Relaxed structures from a DFT study of Al on Ga's site at the perfect basal screw dislocation in GaN (P63mc)

They can include metastable forms and reference structures, such as a clean host or a free molecule. Learned potentials proposed many of the starting structures, and made any amorphous part.

The defect in the dipole's cell (AlGa287N288), relaxed in r2SCAN:
576
Lattice="16.6421 -15.5336 1.5917 16.5744 15.5336 -1.592 0 0 12.7345" pbc="T T T"
N 23.268 7.443 -0.687
Ga 10.365 8.083 -0.626
N 12.206 7.45 -0.474
Ga 21.432 8.092 -0.516
N 21.435 10.045 -0.495
Ga 12.205 10.678 -0.487
N 21.43 4.876 -0.407
Ga 12.219 5.5 -0.417
N 17.737 7.459 -0.408
Ga 15.897 8.092 -0.399
N 15.899 10.042 -0.402
Ga 17.738 10.681 -0.397
N 15.904 4.866 -0.314
Ga 17.74 5.509 -0.324
N 17.732 12.631 -0.322
Ga 15.893 13.267 -0.297
N 12.204 2.263 -0.183
Ga 21.404 2.926 -0.247
N 17.723 2.275 -0.136
Ga 15.892 2.916 -0.146
N 15.928 -0.318 0.137
Ga 17.757 0.329 0.113
N 21.447 -0.319 0.203
Ga 12.24 0.317 0.181
N 3.86 2.275 0.208
Ga 29.742 2.908 0.196
N 17.769 -2.903 0.324
Ga 15.93 -2.268 0.299
Ga 23.254 0.349 0.274
N 12.246 -2.919 0.39
Ga 21.464 -2.271 0.419
N 10.43 -0.324 0.378
N 26.004 2.234 0.354
Ga 10.413 -2.269 0.532
N 23.3 -2.893 0.629
Ga 7.609 2.904 0.562
N 7.613 4.854 0.612
Ga 26.052 5.489 0.629
N 10.404 -5.5 0.653
Ga 23.309 -4.847 0.657
N 27.012 -5.502 0.941
Ga 6.7 -4.848 0.938
Ga 24.202 8.085 0.883
N 6.69 -2.893 0.965
Ga 24.219 2.898 1.032
N 24.222 4.849 0.982
Ga 9.443 5.49 0.965
N 9.431 7.443 0.952
Al 27.02 -2.276 1.071
N 20.5 7.461 1.09
Ga 13.133 8.09 1.123
N 13.135 10.04 1.108
Ga 20.504 10.68 1.113
N 28.807 -2.902 1.201
Ga 4.853 -2.271 1.175
N 27.039 -0.381 1.218
N 9.392 2.248 1.244
N 13.146 4.86 1.199
Ga 20.501 5.513 1.186
N 14.973 7.455 1.193
Ga 18.661 8.096 1.177
N 18.663 10.046 1.186
Ga 14.974 10.676 1.191
Ga 6.644 0.35 1.318
N 18.664 4.873 1.274
Ga 14.981 5.504 1.265
N 14.967 12.625 1.276
Ga 18.657 13.268 1.277
N 4.837 -0.319 1.391
Ga 28.839 0.307 1.412
N 20.469 2.275 1.385
Ga 13.135 2.912 1.399
Ga 18.646 2.922 1.433
N 32.535 -0.318 1.457
Ga 1.147 0.328 1.481
N 14.968 2.271 1.461
N 15.001 -13.264 1.724
N 18.686 -0.315 1.73
Ga 15 0.322 1.711
Ga 20.511 0.339 1.746
Ga 18.679 -12.612 1.752
N 13.176 -0.323 1.788
N 28.808 2.254 1.776
Ga 4.794 2.927 1.84
N 18.698 -10.661 1.912
Ga 15.014 -10.032 1.921
N 15.009 -2.909 1.907
Ga 18.694 -2.266 1.908
Ga 26.985 2.905 1.946
N 13.18 -10.678 1.988
Ga 20.534 -10.02 1.999
N 15.008 -8.081 1.993
Ga 18.695 -7.438 2.009
N 18.698 -5.488 1.999
Ga 15.009 -4.859 1.994
N 20.532 -2.901 2.011
Ga 13.171 -2.272 1.955
N 24.296 -0.312 2.019
Ga 9.445 0.319 1.961
N 6.589 2.243 2.025
N 20.535 -8.072 2.096
Ga 13.168 -7.448 2.061
N 13.172 -5.5 2.075
Ga 20.539 -4.854 2.073
N 9.464 -8.092 2.234
N 9.463 -2.907 2.166
Ga 24.258 -2.257 2.227
N 26.996 4.848 2.18
Ga 6.663 5.49 2.193
Ga 24.237 -7.446 2.303
N 24.245 -5.49 2.27
Ga 9.472 -4.857 2.258
N 7.634 -5.494 2.508
Ga 26.082 -4.85 2.517
Ga 7.64 -2.256 2.546
N 23.268 7.442 2.496
N 26.096 -2.895 2.576
N 10.388 4.851 2.598
Ga 23.272 5.488 2.584
Ga 10.364 8.086 2.557
N 12.206 7.452 2.709
Ga 21.432 8.092 2.667
N 21.435 10.044 2.688
Ga 12.209 10.669 2.697
N 3.92 -2.901 2.766
Ga 29.769 -2.274 2.815
N 7.687 -0.312 2.757
Ga 26.058 0.309 2.809
N 23.198 2.242 2.752
Ga 10.378 2.908 2.833
N 21.43 4.877 2.777
Ga 12.219 5.501 2.766
N 17.737 7.459 2.776
Ga 15.897 8.092 2.785
N 15.898 10.042 2.781
Ga 17.737 10.681 2.786
Ga 21.403 2.926 2.937
N 15.904 4.866 2.87
Ga 17.74 5.509 2.859
N 17.731 12.631 2.86
Ga 15.892 13.266 2.884
N 2.077 -0.315 3.047
N 29.782 -0.325 2.988
Ga 3.901 0.339 3.032
N 12.204 2.262 3
N 17.724 2.275 3.047
Ga 15.892 2.916 3.038
Ga 31.605 0.321 3.065
N 17.757 -13.259 3.322
Ga 15.925 -12.619 3.331
N 15.928 -0.318 3.32
Ga 17.757 0.328 3.296
N 21.448 -0.319 3.387
Ga 12.24 0.317 3.365
N 3.86 2.275 3.392
Ga 29.742 2.909 3.377
N 15.938 -10.669 3.499
Ga 17.774 -10.025 3.51
N 17.77 -2.903 3.508
Ga 15.93 -2.268 3.483
Ga 23.255 0.35 3.459
N 26.001 2.243 3.533
N 21.463 -10.656 3.592
Ga 12.253 -10.035 3.602
N 17.772 -8.075 3.593
Ga 15.931 -7.443 3.584
N 15.934 -5.493 3.587
Ga 17.773 -4.853 3.582
N 12.246 -2.919 3.574
Ga 21.467 -2.271 3.601
N 10.43 -0.324 3.561
N 12.24 -8.085 3.66
Ga 21.466 -7.441 3.702
N 21.471 -5.488 3.681
Ga 12.244 -4.866 3.673
Ga 10.413 -2.269 3.716
Ga 7.609 2.904 3.746
Ga 10.399 -7.451 3.812
N 10.404 -5.5 3.837
Ga 23.31 -4.847 3.84
N 23.307 -2.892 3.809
N 7.613 4.854 3.795
Ga 26.052 5.489 3.812
N 23.303 -8.089 3.872
N 27.011 -5.495 4.123
Ga 6.7 -4.848 4.122
N 6.69 -2.893 4.148
Ga 9.444 5.491 4.149
N 9.431 7.444 4.136
Ga 24.202 8.085 4.067
Ga 27.021 -2.27 4.237
Ga 24.219 2.902 4.215
N 24.221 4.852 4.166
N 20.5 7.462 4.274
Ga 13.134 8.087 4.308
N 13.137 10.035 4.294
Ga 20.504 10.68 4.296
N 28.853 -2.919 4.386
Ga 4.853 -2.271 4.358
N 27.037 -0.326 4.398
N 9.392 2.248 4.427
N 13.146 4.86 4.382
Ga 14.981 5.503 4.448
Ga 20.501 5.513 4.37
N 14.974 7.454 4.376
Ga 18.66 8.096 4.36
N 18.663 10.046 4.37
Ga 14.974 10.676 4.376
Ga 6.644 0.351 4.502
N 18.664 4.872 4.457
N 14.973 12.625 4.462
Ga 18.656 13.268 4.461
N 4.837 -0.319 4.574
N 32.535 -0.318 4.639
Ga 28.848 0.315 4.595
N 14.968 2.271 4.645
N 20.469 2.275 4.569
Ga 13.135 2.913 4.582
Ga 18.646 2.922 4.617
Ga 1.147 0.328 4.665
N 15.001 -13.264 4.907
Ga 18.679 -12.612 4.936
N 18.686 -0.316 4.913
Ga 15 0.322 4.895
Ga 20.511 0.339 4.929
N 13.176 -0.323 4.972
N 28.812 2.261 4.96
Ga 4.794 2.926 5.024
N 18.698 -10.661 5.096
Ga 15.015 -10.032 5.104
N 15.009 -2.909 5.091
Ga 13.171 -2.272 5.138
Ga 18.694 -2.266 5.091
Ga 9.445 0.319 5.144
Ga 26.986 2.905 5.127
N 13.18 -10.677 5.17
Ga 20.534 -10.02 5.183
N 15.008 -8.081 5.176
Ga 13.168 -7.448 5.244
Ga 18.695 -7.438 5.192
N 18.699 -5.488 5.183
Ga 15.009 -4.859 5.177
N 20.534 -2.901 5.194
N 24.295 -0.312 5.204
N 6.59 2.243 5.209
N 20.535 -8.072 5.279
N 13.172 -5.499 5.259
Ga 20.539 -4.854 5.256
N 9.463 -2.906 5.349
N 9.464 -8.092 5.418
Ga 9.472 -4.857 5.442
Ga 24.25 -2.255 5.416
N 26.996 4.849 5.363
Ga 6.663 5.49 5.377
Ga 24.236 -7.448 5.486
N 24.242 -5.493 5.454
N 7.634 -5.494 5.691
Ga 26.08 -4.856 5.703
Ga 7.64 -2.256 5.73
N 23.268 7.443 5.68
Ga 10.365 8.084 5.742
N 26.073 -2.905 5.792
N 10.388 4.852 5.781
Ga 23.272 5.489 5.767
N 3.92 -2.901 5.949
N 7.687 -0.312 5.941
N 23.198 2.242 5.935
N 12.206 7.451 5.893
Ga 21.431 8.092 5.851
N 21.435 10.045 5.872
Ga 12.21 10.669 5.88
Ga 29.777 -2.272 6.005
Ga 26.054 0.318 5.998
Ga 10.377 2.908 6.017
N 21.429 4.877 5.96
Ga 12.219 5.5 5.95
Ga 17.74 5.509 6.043
N 17.737 7.459 5.959
Ga 15.897 8.092 5.968
N 15.899 10.042 5.966
Ga 17.738 10.681 5.97
N 17.733 12.631 6.045
Ga 21.403 2.926 6.12
N 15.904 4.865 6.054
Ga 15.894 13.266 6.07
N 2.076 -0.316 6.231
N 29.783 -0.323 6.172
Ga 3.901 0.339 6.215
Ga 31.607 0.322 6.249
N 12.204 2.263 6.184
N 17.724 2.275 6.231
Ga 15.892 2.916 6.222
N 17.756 -13.259 6.505
Ga 15.925 -12.619 6.514
N 15.929 -0.318 6.504
Ga 12.24 0.317 6.548
Ga 17.757 0.328 6.48
N 21.447 -0.319 6.571
Ga 23.253 0.35 6.644
N 3.86 2.275 6.576
Ga 29.743 2.911 6.562
N 15.938 -10.669 6.683
Ga 17.774 -10.025 6.693
N 17.77 -2.902 6.691
Ga 15.931 -2.268 6.666
N 10.43 -0.324 6.745
N 26.001 2.247 6.717
N 21.463 -10.656 6.776
Ga 12.253 -10.035 6.786
N 12.24 -8.085 6.843
N 17.772 -8.075 6.777
Ga 15.931 -7.442 6.768
N 15.934 -5.492 6.771
Ga 17.773 -4.853 6.766
N 12.246 -2.918 6.757
Ga 21.464 -2.27 6.787
Ga 21.466 -7.441 6.886
N 21.47 -5.489 6.865
Ga 12.244 -4.866 6.856
Ga 10.413 -2.269 6.9
Ga 7.609 2.904 6.93
Ga 10.399 -7.451 6.995
N 10.404 -5.5 7.02
Ga 23.309 -4.848 7.024
N 23.301 -2.893 6.998
N 7.613 4.854 6.979
Ga 26.052 5.489 6.996
N 23.303 -8.089 7.057
N 27.012 -5.497 7.309
Ga 6.7 -4.848 7.305
N 6.689 -2.893 7.332
N 24.221 4.853 7.349
Ga 9.444 5.492 7.333
N 9.431 7.445 7.32
Ga 24.202 8.085 7.25
Ga 27.021 -2.268 7.43
Ga 24.218 2.903 7.398
Ga 4.853 -2.271 7.542
N 20.5 7.462 7.457
Ga 13.134 8.087 7.492
Ga 18.66 8.096 7.544
N 13.137 10.036 7.478
Ga 20.504 10.68 7.48
N 28.853 -2.918 7.571
N 27.037 -0.324 7.583
N 9.392 2.248 7.611
N 13.146 4.861 7.566
N 18.664 4.873 7.641
Ga 14.981 5.503 7.632
Ga 20.501 5.513 7.554
N 14.974 7.454 7.56
N 18.663 10.046 7.554
Ga 14.974 10.676 7.559
N 14.973 12.625 7.646
Ga 18.656 13.268 7.646
Ga 6.644 0.35 7.685
N 4.837 -0.319 7.758
N 32.536 -0.318 7.824
Ga 1.148 0.328 7.848
Ga 28.848 0.317 7.779
N 14.968 2.271 7.828
N 20.469 2.275 7.752
Ga 13.135 2.913 7.766
Ga 18.646 2.922 7.8
N 15.001 -13.264 8.091
Ga 18.679 -12.612 8.119
N 18.686 -0.316 8.097
Ga 15 0.322 8.078
Ga 20.51 0.339 8.113
N 28.812 2.262 8.144
N 13.176 -0.323 8.155
Ga 4.794 2.927 8.208
N 18.698 -10.661 8.279
Ga 15.015 -10.031 8.288
N 15.009 -2.909 8.274
Ga 13.171 -2.272 8.322
Ga 18.694 -2.266 8.276
Ga 9.445 0.319 8.328
Ga 26.986 2.907 8.311
N 13.18 -10.675 8.354
Ga 20.534 -10.02 8.366
N 15.009 -8.081 8.36
Ga 13.168 -7.448 8.428
Ga 18.695 -7.438 8.376
N 13.172 -5.499 8.442
N 18.698 -5.488 8.367
Ga 15.009 -4.859 8.361
Ga 20.539 -4.854 8.44
N 20.532 -2.901 8.38
N 24.296 -0.313 8.388
N 6.589 2.243 8.393
N 20.535 -8.072 8.463
N 9.463 -2.907 8.533
N 26.996 4.85 8.547
N 9.464 -8.091 8.601
N 24.243 -5.492 8.638
Ga 9.472 -4.857 8.625
Ga 24.25 -2.256 8.601
Ga 6.663 5.491 8.561
Ga 24.236 -7.447 8.67
N 7.634 -5.493 8.875
Ga 26.08 -4.855 8.889
Ga 7.64 -2.256 8.913
N 23.268 7.443 8.864
Ga 10.365 8.087 8.927
N 26.073 -2.904 8.986
N 10.388 4.851 8.965
Ga 23.272 5.489 8.951
Ga 21.431 8.092 9.034
N 3.92 -2.901 9.134
N 7.687 -0.312 9.125
N 23.198 2.241 9.119
N 21.429 4.877 9.144
Ga 12.219 5.502 9.134
N 12.206 7.453 9.077
N 17.737 7.459 9.143
N 21.435 10.045 9.056
Ga 12.21 10.67 9.064
Ga 29.777 -2.272 9.189
Ga 26.054 0.318 9.185
Ga 10.378 2.908 9.2
N 15.904 4.866 9.238
Ga 17.74 5.509 9.227
Ga 15.897 8.092 9.152
N 15.898 10.042 9.15
Ga 17.737 10.681 9.154
N 17.731 12.631 9.23
Ga 21.403 2.926 9.304
Ga 15.891 13.266 9.256
N 2.076 -0.316 9.415
N 29.784 -0.323 9.355
Ga 3.901 0.339 9.399
Ga 31.608 0.322 9.433
N 12.204 2.262 9.367
N 17.723 2.275 9.415
Ga 15.892 2.916 9.405
N 17.757 -13.259 9.689
Ga 15.925 -12.619 9.698
N 15.928 -0.318 9.688
Ga 12.24 0.317 9.732
Ga 17.757 0.328 9.663
Ga 29.743 2.912 9.746
N 21.447 -0.32 9.754
Ga 23.254 0.349 9.828
N 3.86 2.275 9.759
N 15.938 -10.669 9.866
Ga 17.774 -10.025 9.877
Ga 17.773 -4.853 9.95
N 12.246 -2.919 9.941
N 17.769 -2.903 9.875
Ga 15.93 -2.268 9.85
N 10.43 -0.324 9.929
N 26.001 2.247 9.9
N 21.464 -10.656 9.96
Ga 12.253 -10.035 9.97
N 12.24 -8.084 10.027
N 17.772 -8.075 9.961
Ga 15.931 -7.442 9.952
N 15.934 -5.492 9.954
N 21.471 -5.488 10.049
Ga 12.244 -4.866 10.04
Ga 21.466 -2.271 9.972
Ga 21.466 -7.441 10.07
Ga 10.413 -2.269 10.083
Ga 7.609 2.904 10.113
N 23.303 -8.088 10.241
Ga 10.399 -7.452 10.179
N 10.404 -5.5 10.204
Ga 23.31 -4.847 10.208
N 23.304 -2.893 10.185
N 7.613 4.854 10.163
Ga 26.052 5.488 10.18
Ga 24.202 8.085 10.434
N 27.011 -5.493 10.496
Ga 6.7 -4.848 10.489
N 6.69 -2.893 10.515
N 24.221 4.852 10.533
Ga 9.443 5.491 10.516
N 9.431 7.443 10.503
Ga 27.021 -2.268 10.624
Ga 24.218 2.903 10.581
N 20.5 7.462 10.641
Ga 4.853 -2.271 10.726
N 13.146 4.86 10.75
Ga 20.501 5.513 10.737
N 14.973 7.455 10.744
Ga 13.133 8.09 10.677
Ga 18.661 8.096 10.728
N 13.135 10.039 10.664
N 18.663 10.046 10.737
Ga 14.973 10.676 10.744
Ga 20.504 10.68 10.664
N 28.854 -2.918 10.754
N 27.039 -0.324 10.767
N 9.392 2.248 10.794
N 18.664 4.873 10.824
Ga 14.981 5.504 10.816
N 14.966 12.626 10.833
Ga 18.657 13.268 10.829
N 4.837 -0.319 10.942
Ga 6.644 0.35 10.869
N 20.469 2.275 10.936
Ga 13.135 2.912 10.949
N 32.535 -0.318 11.008
Ga 1.147 0.328 11.032
Ga 28.85 0.317 10.962
N 14.968 2.271 11.012
Ga 18.646 2.922 10.984
N 15.001 -13.263 11.275
Ga 18.679 -12.612 11.303
N 13.176 -0.323 11.339
N 18.686 -0.315 11.281
Ga 15 0.322 11.262
Ga 20.51 0.339 11.297
N 28.812 2.261 11.327
Ga 4.794 2.927 11.391
N 13.18 -10.675 11.538
N 18.698 -10.661 11.463
Ga 15.015 -10.031 11.472
N 15.009 -8.081 11.544
Ga 15.009 -4.859 11.545
N 15.009 -2.909 11.458
Ga 13.171 -2.272 11.506
Ga 18.693 -2.266 11.459
Ga 9.445 0.319 11.511
Ga 26.984 2.901 11.497
Ga 20.534 -10.02 11.55
N 20.534 -8.072 11.647
Ga 13.168 -7.448 11.612
Ga 18.695 -7.438 11.56
N 13.171 -5.5 11.626
N 18.698 -5.488 11.55
Ga 20.539 -4.854 11.624
N 20.531 -2.901 11.563
N 24.299 -0.315 11.571
N 6.589 2.243 11.576
N 9.463 -2.907 11.717
N 26.995 4.846 11.732
Ga 6.664 5.491 11.744
N 9.465 -8.092 11.785
N 24.247 -5.487 11.822
Ga 9.472 -4.857 11.809
Ga 24.259 -2.258 11.788
Ga 24.238 -7.444 11.854
N 7.634 -5.494 12.059
Ga 26.083 -4.845 12.077
Ga 7.64 -2.256 12.097
N 10.388 4.851 12.148
Ga 23.272 5.488 12.135
N 26.094 -2.886 12.207
N 3.92 -2.901 12.317
N 7.687 -0.312 12.308
N 23.199 2.241 12.302
Ga 29.769 -2.272 12.379
Ga 26.059 0.304 12.376
Ga 10.377 2.908 12.384
N 29.782 -0.323 12.54
N 2.077 -0.315 12.599
Ga 3.901 0.34 12.583
Ga 31.606 0.322 12.618
N 17.757 -13.259 12.873
Ga 15.925 -12.619 12.882
N 15.938 -10.669 13.05
N 21.464 -10.656 13.143
Ga 17.773 -10.025 13.061
N 17.771 -8.075 13.144
Ga 15.931 -7.443 13.136
N 15.934 -5.493 13.138
Ga 17.773 -4.853 13.133
Ga 12.252 -10.037 13.154
N 12.24 -8.086 13.211
N 21.47 -5.489 13.232
Ga 12.244 -4.866 13.223
Ga 21.466 -7.441 13.253
N 23.303 -8.087 13.423
Ga 10.399 -7.452 13.363
